Relaxed structures: R-3m Ge4As2Te7(0001) on F-43m BN(110)

5 cells of Ge4As2Te7(0001) on 8 of BN(110), with [10-10] along [001]; the film is strained by +0.7% and −1.4% in the plane and +0.5% along its normal. The learned potential PET-MAD placed the film on the substrate, for up to three pairs of terminations. DFT then relaxed up to 6 Å on each side of the interface, with the rest of the substrate held and the rest of the film rigid, and the same atoms of each slab alone.

The strained slab of R-3m Ge4As2Te7(0001) alone (10 As, 20 Ge and 35 Te atoms), relaxed in r2SCAN+rVV10:
65
Lattice="0 7.2211 0 -10.2122 -3.6106 0 0 0 34.56" pbc="T T F"
Te -9.412 1.003 6.927
Te -5.327 1.003 6.927
Te -1.241 1.003 6.926
Te -7.369 4.613 6.927
Te -3.284 4.614 6.926
As -9.411 -1.373 8.442
As -5.326 -1.373 8.442
As -7.369 2.237 8.442
As -3.283 2.238 8.442
As -1.241 5.849 8.442
Te -7.371 -0.171 10.303
Te -3.286 -0.171 10.303
Te -9.413 3.44 10.303
Te -5.329 3.44 10.303
Te -1.244 3.44 10.303
Ge -7.368 -2.548 11.986
Ge -9.411 1.062 11.986
Ge -5.326 1.062 11.986
Ge -1.241 1.062 11.986
Ge -3.284 4.673 11.986
Te -9.412 -1.354 13.791
Te -5.327 -1.354 13.791
Te -7.369 2.256 13.791
Te -3.284 2.256 13.791
Te -1.242 5.867 13.791
Ge -7.369 -0.142 15.512
Ge -3.284 -0.142 15.512
Ge -9.411 3.469 15.512
Ge -5.326 3.469 15.512
Ge -1.241 3.469 15.512
Te -7.369 -2.553 17.282
Te -9.412 1.058 17.282
Te -5.327 1.058 17.282
Te -1.242 1.058 17.282
Te -3.284 4.668 17.282
Ge -9.411 -1.349 19.05
Ge -5.327 -1.349 19.05
Ge -7.369 2.261 19.05
Ge -3.284 2.261 19.05
Ge -1.242 5.872 19.05
Te -7.37 -0.141 20.773
Te -3.285 -0.141 20.773
Te -9.412 3.47 20.773
Te -5.327 3.47 20.773
Te -1.242 3.47 20.773
Ge -7.369 -2.554 22.576
Ge -9.412 1.057 22.576
Ge -5.327 1.057 22.576
Ge -1.242 1.057 22.576
Ge -3.284 4.668 22.576
Te -9.409 -1.32 24.247
Te -5.324 -1.32 24.247
Te -7.366 2.291 24.247
Te -3.281 2.291 24.247
Te -1.239 5.901 24.247
As -7.366 -0.125 26.087
As -3.281 -0.125 26.087
As -9.408 3.486 26.087
As -5.324 3.486 26.087
As -1.239 3.486 26.087
Te -7.368 -2.502 27.632
Te -9.411 1.109 27.632
Te -5.326 1.109 27.632
Te -1.241 1.109 27.632
Te -3.283 4.72 27.632
